Crystal record: HfMo5Ge2 (P-4m2)

This crystal was built from TiMo5Ge2 (P-4m2; itself a constructed crystal) by replacing Ti by Hf.

The geometry is from r2SCAN (our DFT code, 500 eV cutoff) under symmetry constraints. Values from the hybrid HSE06 (our DFT code) follow a separate relaxation.

Computing times, on virtual CPUs of a shared AMD EPYC server
Method | k-points | One run
r2SCAN (our DFT code) | 8×8×8 | 2 min on 1 CPU
r2SCAN+SOC (our DFT code) | 8×8×8 | 2.4 min on 2 CPUs
MS-B86bl (VASP) | 8×8×8 | not given
HSE06 (our DFT code) | 7×7×7 | 54 s on 8 CPUs
PBEsol+DMFT (w2dynamics) | 8×8×8 | not given
One run is the wall time to compute the 8-atom cell from scratch, at fixed geometry with those k-points, plus any analysis of its bands, orbitals and charges, which differs between methods. DMFT's k-points and times are for primitive cells, which can have fewer atoms, and one run covers its bands and all the iterations of its loop.

The resistivity is only the part that phonons cause in a perfect, ordered crystal, by the Boltzmann equation with harmonic phonons and no thermal expansion. In tests, half of 74 compounds measured 1.1 to 2 times r2SCAN's value, or 1.2 to 2.1 times PBEsol's, in part from their defects. A quarter measured more, carbides often several times as much, and a few about a third less than was computed. Spin-orbit coupling is left out, and can matter with Hf: in tests with Ta, W, Re, Ir and Pt, leaving it out put the resistivity 4 to 36% low. The mean over directions is the inverse of the mean conductivity, and is near a polycrystal's value. HSE06 tends to make a metal's bands too wide and its moments too large, so a GGA is often nearer to measurement.

The crystal is tetragonal (P-4m2). Its primitive cell in JSON:
{"lattice_angstrom": [[4.996, 0.0, 0.0], [0.0, 4.996, 0.0], [0.0, 0.0, 5.0087]], "species": ["Hf", "Ge", "Ge", "Mo", "Mo", "Mo", "Mo", "Mo"], "fractional": [[0.0, 0.0, 0.0], [0.5, 0.0, 0.7484], [0.0, 0.5, 0.2516], [0.0, 0.0, 0.5], [0.5, 0.2524, 0.2528], [0.2524, 0.5, 0.7472], [0.5, 0.7476, 0.2528], [0.7476, 0.5, 0.7472]]}

Method | Formation energy (eV/atom) | Volume per atom (Å³) | Resistivity from phonons at 300 K (mean over directions), in μΩ cm
r2SCAN | −0.214 | 15.63 | 29.7
HSE06 | −0.216 | 15.45 | n/a

It has no band gap in r2SCAN, and the states at the Fermi level are mainly Mo d. It has none in HSE06 either. TM in the program VASP has no result, as its relaxation didn't settle in 14 steps. Dynamical mean-field theory (PBEsol+DMFT in w2dynamics; U = 3.2 eV and J = 0.53 eV on Mo d) describes the paramagnet at 600 K. Such results depend on U and J. The paramagnet is a Fermi liquid. It has a mass enhancement of 1.1 and no large unscreened d moment.

At 0 K, r2SCAN finds no imaginary vibration in a supercell of 96 atoms.